Relaxed structures from a DFT study of interstitial N inside the layer in free-standing monolayer WSi2N4

They can include metastable forms and reference structures, such as a clean host or a free molecule. Learned potentials proposed many of the starting structures, and made any amorphous part.

A slab (N145Si72W36, charge -1), relaxed in rev-vdW-DF2:
253
Lattice="17.4433 0 0 -8.7216 15.1063 0 0 0 23" pbc="T T F"
N 5.636 13.49 7.696
N 8.9 13.491 7.696
Si 7.268 14.245 7.969
N 15.989 0.877 8.108
N 1.475 0.884 8.197
N 4.372 0.853 8.24
N 7.268 0.851 8.244
N 10.164 0.853 8.24
N 13.061 0.884 8.196
N 0.004 3.371 8.237
N 2.919 3.383 8.237
N 5.819 3.378 8.246
N 8.717 3.378 8.246
N 11.617 3.383 8.237
N 14.532 3.371 8.237
N -1.454 5.889 8.244
N 1.464 5.898 8.246
N 13.072 5.899 8.246
N -5.774 13.439 8.233
N -2.898 13.435 8.247
N -0.009 13.435 8.247
N 2.867 13.439 8.233
N 4.372 5.906 8.255
N 7.268 5.907 8.26
N 10.164 5.906 8.255
N -2.914 8.407 8.253
N 0.006 8.407 8.253
N 2.932 8.434 8.268
N 5.824 8.439 8.28
N 8.712 8.439 8.28
N 11.604 8.434 8.268
N -4.371 10.925 8.261
N -1.454 10.918 8.252
N 1.464 10.925 8.261
N 4.416 10.993 8.333
N 7.268 10.973 8.278
N 10.12 10.993 8.333
Si -7.27 14.28 8.587
Si 4.363 14.28 8.586
Si 0.006 1.675 8.708
Si 2.918 1.699 8.728
Si 5.818 1.695 8.742
Si 8.718 1.695 8.742
Si 11.618 1.699 8.728
Si 14.53 1.675 8.708
Si -1.454 4.205 8.735
Si 1.459 4.213 8.736
Si 4.368 4.224 8.745
Si 7.268 4.225 8.749
Si 10.168 4.224 8.745
Si 13.077 4.213 8.736
Si -2.911 6.728 8.746
Si 0.004 6.728 8.746
Si -4.351 14.276 8.744
Si -1.454 14.275 8.748
Si 1.443 14.276 8.743
Si 2.92 6.75 8.752
Si 11.616 6.75 8.752
Si 5.82 6.761 8.763
Si 8.716 6.761 8.762
Si -1.454 9.241 8.752
Si -4.373 9.251 8.758
Si 1.466 9.251 8.758
Si 4.389 9.311 8.778
Si 7.268 9.316 8.773
Si 10.147 9.311 8.778
Si -5.84 11.771 8.76
Si -2.913 11.757 8.75
Si 0.005 11.757 8.75
Si 2.932 11.771 8.76
Si 5.922 11.979 8.818
Si 8.613 11.979 8.817
N 7.268 13.369 9.416
N -7.32 14.218 10.402
N 4.413 14.218 10.401
N -0.017 1.634 10.453
N 14.553 1.634 10.453
N 2.904 1.674 10.469
N 5.815 1.682 10.485
N 8.721 1.682 10.485
N 11.632 1.674 10.469
N -1.454 4.186 10.477
N 1.453 4.193 10.478
N 4.362 4.2 10.488
N 7.268 4.203 10.492
N 10.174 4.2 10.488
N 13.084 4.193 10.478
N -2.907 6.711 10.489
N -0.001 6.711 10.489
N 2.907 6.717 10.496
N 5.814 6.722 10.507
N 8.722 6.722 10.507
N 11.629 6.717 10.496
N -4.359 9.23 10.502
N -1.454 9.229 10.495
N 1.452 9.23 10.502
N 4.359 9.23 10.525
N 7.268 9.244 10.531
N 10.177 9.23 10.525
N -5.807 11.746 10.512
N -2.905 11.747 10.495
N -0.002 11.747 10.495
N 2.899 11.746 10.511
N -4.355 14.262 10.485
N -1.454 14.269 10.491
N 1.448 14.261 10.485
N 5.819 11.723 10.592
N 8.717 11.724 10.592
N 7.268 14.026 10.623
W 5.812 0.001 11.739
W 8.725 0.001 11.739
W 1.443 2.499 11.716
W 4.355 2.512 11.732
W 7.268 2.519 11.74
W 10.181 2.512 11.732
W 13.093 2.499 11.716
W 15.99 2.488 11.714
W -0.002 5.023 11.732
W 2.902 5.028 11.739
W 5.813 5.035 11.748
W 8.723 5.035 11.748
W 11.633 5.028 11.738
W 14.538 5.023 11.732
W -4.357 7.547 11.749
W -1.454 7.546 11.744
W 1.449 7.547 11.749
W -4.357 12.585 11.75
W -1.454 12.587 11.745
W 1.45 12.585 11.75
W -5.831 15.088 11.706
W 2.924 15.088 11.706
W 5.814 15.053 11.729
W 8.722 15.053 11.729
W 4.355 7.547 11.762
W 10.181 7.547 11.762
W 7.268 7.551 11.766
W 5.798 10.05 11.795
W 8.738 10.05 11.795
W -5.807 10.064 11.765
W -2.905 10.067 11.75
W -0.002 10.067 11.75
W 2.9 10.064 11.765
W 4.355 12.571 11.765
W 10.181 12.571 11.766
W 7.268 12.498 11.927
N -0.006 1.656 12.968
N 2.895 1.662 12.97
N 5.81 1.678 12.989
N 8.726 1.678 12.989
N 11.641 1.662 12.97
N 14.542 1.656 12.968
N -1.454 4.172 12.976
N 1.447 4.176 12.98
N 4.355 4.186 12.991
N 7.268 4.192 12.998
N 10.181 4.186 12.991
N 13.089 4.176 12.98
N -2.903 6.699 12.995
N -0.004 6.699 12.995
N 2.898 6.699 13.003
N 5.811 6.703 13.012
N 8.725 6.703 13.012
N 11.638 6.699 13.003
N -4.35 9.221 13.01
N -1.454 9.223 13.002
N 1.443 9.221 13.01
N 4.338 9.211 13.034
N 7.268 9.209 13.04
N 10.198 9.212 13.034
N -5.799 11.743 13.017
N -2.903 11.746 13.002
N -0.004 11.746 13.002
N 2.891 11.743 13.017
N -7.265 14.259 12.989
N -4.372 14.271 12.985
N -1.454 14.27 12.992
N 1.465 14.271 12.985
N 4.357 14.259 12.989
N 7.268 14.25 13.04
N 5.757 11.699 13.085
N 8.779 11.699 13.085
Si -0.003 1.662 14.712
Si 2.902 1.666 14.713
Si 5.812 1.673 14.73
Si 8.724 1.673 14.73
Si 11.633 1.666 14.713
Si 14.539 1.662 14.711
Si -1.454 4.177 14.718
Si 1.45 4.179 14.721
Si 4.358 4.185 14.732
Si 7.268 4.189 14.739
Si 10.179 4.185 14.732
Si 13.086 4.179 14.721
Si -2.904 6.696 14.735
Si -0.003 6.696 14.735
Si 2.9 6.698 14.744
Si 11.636 6.698 14.744
Si -1.454 9.218 14.743
Si -2.905 11.74 14.741
Si -0.002 11.74 14.741
Si -7.268 14.255 14.734
Si -4.363 14.261 14.726
Si -1.454 14.263 14.731
Si 1.456 14.261 14.726
Si 4.36 14.255 14.734
Si 5.811 6.703 14.752
Si 8.725 6.703 14.752
Si -4.354 9.217 14.75
Si 1.447 9.217 14.75
Si 4.349 9.216 14.773
Si 7.268 9.216 14.777
Si 10.187 9.216 14.773
Si -5.808 11.735 14.757
Si 2.9 11.735 14.757
Si 5.801 11.727 14.812
Si 8.735 11.727 14.812
Si 7.268 14.252 14.771
N 1.451 0.83 15.224
N 4.357 0.834 15.227
N 7.268 0.836 15.234
N 10.179 0.834 15.227
N 13.085 0.83 15.224
N 15.99 0.835 15.243
N -0.002 3.338 15.22
N 2.904 3.341 15.224
N 5.813 3.349 15.238
N 8.723 3.349 15.238
N 11.632 3.341 15.224
N 14.538 3.338 15.22
N -1.454 5.851 15.233
N 1.448 5.852 15.237
N 4.355 5.859 15.247
N 10.181 5.859 15.247
N 13.088 5.852 15.237
N -2.902 8.372 15.248
N -0.005 8.372 15.248
N -1.454 10.899 15.247
N -5.811 13.421 15.243
N -2.908 13.424 15.234
N 0.001 13.424 15.234
N 2.904 13.421 15.243
N 7.268 5.864 15.252
N 2.893 8.37 15.263
N 5.808 8.376 15.273
N 8.728 8.376 15.273
N 11.643 8.37 15.263
N -4.35 10.897 15.255
N 1.443 10.897 15.255
N 4.338 10.889 15.303
N 7.268 10.892 15.304
N 10.199 10.889 15.303
N 5.806 13.42 15.276
N 8.73 13.42 15.276

A slab (N145Si72W36, charge -2, net moment 1 μB), relaxed in rev-vdW-DF2:
253
Lattice="17.4433 0 0 -8.7216 15.1063 0 0 0 23" pbc="T T F"
N 1.587 0.916 7.871
N 15.856 0.916 7.871
N 8.722 13.274 7.871
N 4.407 0.839 8.109
N 7.279 0.838 8.121
N 10.164 0.838 8.121
N 13.037 0.839 8.11
N 0 3.357 8.091
N 2.93 3.397 8.109
N 5.822 3.362 8.126
N 8.722 3.358 8.127
N 11.621 3.362 8.127
N 14.514 3.397 8.109
N -1.454 5.883 8.113
N 1.454 5.883 8.113
N 4.366 5.885 8.121
N 7.269 5.874 8.127
N 10.175 5.874 8.127
N 13.078 5.885 8.121
N -2.905 8.394 8.117
N 0 8.396 8.116
N 2.905 8.394 8.117
N 5.808 8.383 8.121
N 8.722 8.383 8.127
N 11.636 8.383 8.121
N -4.354 10.906 8.113
N -1.451 10.909 8.116
N 1.451 10.909 8.116
N 4.354 10.906 8.113
N 7.244 10.871 8.109
N 10.199 10.871 8.109
N -5.814 13.428 8.091
N -2.9 13.424 8.113
N 0 13.425 8.117
N 2.9 13.424 8.113
N 5.814 13.428 8.091
Si 2.926 1.69 8.538
Si 14.517 1.69 8.539
Si 8.722 11.727 8.539
Si 0 1.566 8.574
Si 5.826 1.676 8.626
Si 8.722 1.677 8.631
Si 11.618 1.676 8.626
Si -1.44 4.182 8.599
Si 1.44 4.182 8.599
Si 4.365 4.207 8.626
Si 7.269 4.197 8.633
Si 10.174 4.197 8.633
Si 13.079 4.207 8.626
Si -2.903 6.714 8.621
Si 0 6.712 8.617
Si 2.903 6.714 8.621
Si 5.813 6.715 8.631
Si 8.722 6.713 8.633
Si 11.63 6.715 8.631
Si -4.359 9.235 8.621
Si -1.453 9.232 8.621
Si 1.453 9.232 8.621
Si 4.359 9.235 8.621
Si 7.261 9.223 8.626
Si 10.183 9.223 8.626
Si 0 11.748 8.621
Si -5.82 11.768 8.599
Si -2.909 11.75 8.617
Si 2.909 11.75 8.617
Si 5.82 11.768 8.599
Si -7.366 14.324 8.574
Si -4.38 14.263 8.599
Si -1.456 14.264 8.621
Si 1.456 14.264 8.621
Si 4.38 14.263 8.599
Si 7.366 14.324 8.574
N 0 0 9.331
N 2.916 1.684 10.323
N 14.527 1.684 10.323
N 8.722 11.739 10.323
N 5.83 1.682 10.367
N 8.722 1.681 10.373
N 11.613 1.682 10.368
N 0 1.936 10.364
N -1.466 4.23 10.354
N 1.466 4.23 10.354
N 4.372 4.208 10.367
N 7.272 4.199 10.374
N 10.171 4.199 10.374
N 13.071 4.208 10.368
N -2.91 6.722 10.365
N 0 6.726 10.362
N 2.91 6.722 10.365
N 5.817 6.713 10.373
N 8.722 6.709 10.374
N 11.627 6.713 10.373
N -4.355 9.226 10.365
N -1.452 9.233 10.365
N 1.452 9.233 10.365
N 4.355 9.226 10.365
N 7.264 9.216 10.368
N 10.18 9.216 10.367
N -5.791 11.722 10.354
N -2.897 11.743 10.362
N 0 11.747 10.365
N 2.897 11.743 10.363
N 5.791 11.722 10.354
N -7.045 14.138 10.364
N 7.046 14.138 10.365
N -4.326 14.261 10.354
N -1.445 14.265 10.365
N 1.445 14.265 10.365
N 4.326 14.261 10.354
W 0 0 11.424
W 5.827 -0.001 11.616
W 8.722 -0.001 11.622
W 11.616 -0.001 11.616
W 4.365 2.52 11.605
W 7.271 2.52 11.625
W 10.172 2.52 11.625
W 13.079 2.52 11.605
W -1.466 2.556 11.597
W 1.466 2.556 11.597
W -2.913 5.047 11.616
W 2.913 5.047 11.616
W 5.818 5.037 11.625
W 8.722 5.035 11.628
W 11.626 5.037 11.625
W 0 5.052 11.614
W 7.268 7.55 11.625
W 10.175 7.55 11.625
W -4.36 7.554 11.622
W -1.453 7.558 11.619
W 1.453 7.558 11.619
W 4.36 7.554 11.622
W -5.807 10.06 11.616
W -2.903 10.069 11.619
W 0 10.071 11.62
W 2.903 10.069 11.619
W 5.807 10.06 11.616
W 8.722 10.067 11.605
W -7.241 12.559 11.597
W -4.346 12.58 11.614
W -1.45 12.586 11.619
W 1.45 12.586 11.619
W 4.347 12.58 11.614
W 7.241 12.559 11.597
W -5.775 15.098 11.597
W 5.775 15.098 11.597
N 0 1.655 12.796
N 2.916 1.684 12.848
N 14.527 1.684 12.848
N 8.722 11.739 12.848
N -7.288 14.279 12.796
N 7.288 14.279 12.797
N 5.816 1.68 12.87
N 8.722 1.678 12.879
N 11.627 1.68 12.87
N -1.461 4.21 12.866
N 1.462 4.21 12.866
N 4.363 4.197 12.87
N 7.269 4.197 12.881
N 10.174 4.197 12.881
N 13.08 4.197 12.87
N -2.907 6.719 12.876
N 0 6.723 12.875
N 2.907 6.719 12.876
N 5.814 6.714 12.879
N 8.722 6.713 12.881
N 11.629 6.714 12.879
N -4.356 9.229 12.876
N -1.452 9.233 12.876
N 1.452 9.233 12.876
N 4.356 9.229 12.876
N 7.268 9.229 12.87
N 10.175 9.229 12.87
N -5.806 11.735 12.866
N -2.9 11.745 12.875
N 0 11.747 12.876
N 2.9 11.745 12.875
N 5.806 11.735 12.866
N -4.345 14.267 12.866
N -1.449 14.264 12.876
N 1.449 14.264 12.876
N 4.345 14.267 12.866
Si 0 1.665 14.536
Si -7.279 14.274 14.536
Si 7.279 14.274 14.537
Si 2.906 1.678 14.581
Si 5.812 1.678 14.606
Si 8.722 1.677 14.615
Si 11.632 1.678 14.606
Si 14.537 1.678 14.581
Si -1.454 4.193 14.599
Si 1.454 4.193 14.599
Si 4.359 4.194 14.606
Si 7.267 4.196 14.618
Si 10.176 4.196 14.618
Si 13.084 4.194 14.606
Si -2.906 6.713 14.613
Si 0 6.713 14.612
Si 2.906 6.713 14.613
Si 5.814 6.714 14.615
Si 8.722 6.715 14.618
Si 11.63 6.714 14.615
Si -4.361 9.233 14.613
Si -1.453 9.232 14.614
Si 1.453 9.232 14.614
Si 4.361 9.233 14.613
Si 7.269 9.234 14.607
Si 10.175 9.234 14.606
Si 0 11.749 14.614
Si -5.817 11.75 14.599
Si -2.908 11.75 14.612
Si 2.908 11.75 14.612
Si 5.817 11.75 14.599
Si 8.722 11.751 14.581
Si -4.363 14.269 14.599
Si -1.455 14.266 14.613
Si 1.455 14.266 14.613
Si 4.363 14.269 14.599
N 1.451 0.838 15.073
N 4.358 0.84 15.113
N 7.266 0.839 15.124
N 10.177 0.839 15.124
N 13.086 0.84 15.113
N 15.992 0.838 15.073
N 0 3.341 15.079
N 2.906 3.354 15.113
N 5.813 3.356 15.124
N 8.722 3.356 15.129
N 11.63 3.356 15.124
N 14.537 3.354 15.113
N -1.452 5.872 15.123
N 1.452 5.872 15.123
N 4.36 5.873 15.124
N 7.267 5.875 15.129
N 10.176 5.875 15.129
N 13.084 5.874 15.124
N -2.907 8.393 15.127
N 0 8.392 15.127
N 2.907 8.393 15.127
N 5.815 8.394 15.124
N 8.722 8.394 15.124
N 11.628 8.394 15.124
N -4.363 10.913 15.123
N -1.454 10.91 15.127
N 1.454 10.91 15.127
N 4.363 10.913 15.123
N 7.27 10.913 15.113
N 10.173 10.913 15.113
N -5.828 13.436 15.079
N -2.91 13.428 15.123
N 0 13.427 15.127
N 2.91 13.428 15.123
N 5.828 13.436 15.079
N 8.722 13.431 15.073
